Relaxed point defects in Y2C3N6 (C2/m)

Each is one defect in a periodic cell, named by the atoms that it adds and removes. Nearby atoms may have rearranged, and its site needn't be the most stable one. Unless it was free, the lattice is the bulk crystal's, which may come from another functional.

One interstitial Be atom (BeC18N36Y12), relaxed in r2SCAN with the lattice free:
67
Lattice="6.611 5.6273 5.16 -6.611 5.6273 -5.16 -1.1199 0 10.4701" pbc="T T T"
Y -5.032 5.681 -2.191
N -2.526 5.626 -1.703
C -2.315 1.876 -0.513
C -2.376 5.603 -0.471
C -4.719 3.725 0.526
C -4.746 7.504 0.526
N -2.136 1.876 0.703
N -2.267 5.58 0.735
N -2.267 9.428 0.735
N 0.084 0.245 1.106
N 0.084 3.508 1.106
N 0.029 7.504 1.21
Be -0.431 1.876 1.338
N -7.151 5.579 1.293
N -4.613 3.724 1.765
N -4.624 7.504 1.758
Y -2.147 7.504 2.245
Y -2.169 3.726 2.329
Y 1.579 3.7 2.969
Y -5.548 5.622 2.985
Y 1.589 7.504 2.95
N 4.105 7.504 3.442
N 4.085 3.754 3.457
N -3.106 5.656 3.515
N -0.567 3.952 4.011
N -0.577 7.504 3.991
N -0.567 11.056 4.011
N 1.789 1.877 4.481
N 1.831 5.652 4.481
N 1.831 9.355 4.481
C 4.235 3.778 4.689
C -2.986 5.656 4.747
C -0.548 3.883 5.227
C -0.558 7.504 5.216
C -0.548 11.125 5.227
C 1.892 5.656 5.686
C -5.287 7.504 5.741
C -5.349 3.772 5.754
N -2.918 1.876 5.988
N -2.912 5.648 5.953
N -2.912 9.359 5.953
N -0.54 7.504 6.439
N -0.54 3.801 6.453
N 1.998 5.656 6.925
N -5.243 3.774 6.99
N -5.152 7.504 6.973
Y -2.742 3.783 7.425
Y 4.442 5.654 7.489
Y -2.722 7.504 7.502
Y 1.063 3.758 8.145
Y 1.028 7.504 8.187
N 3.505 3.724 8.675
N 3.473 7.504 8.712
N -1.156 3.779 9.145
N -1.141 7.504 9.234
N 1.2 1.876 9.696
N 1.204 5.606 9.706
N 1.204 9.401 9.706
C 3.625 3.724 9.907
C 3.61 7.504 9.94
C -1.092 0.075 10.345
C -1.092 3.678 10.346
C -1.115 7.504 10.457
C 1.262 5.608 10.914
N 1.368 5.607 12.15
Y 3.869 5.597 12.585
N 5.455 5.602 14.304
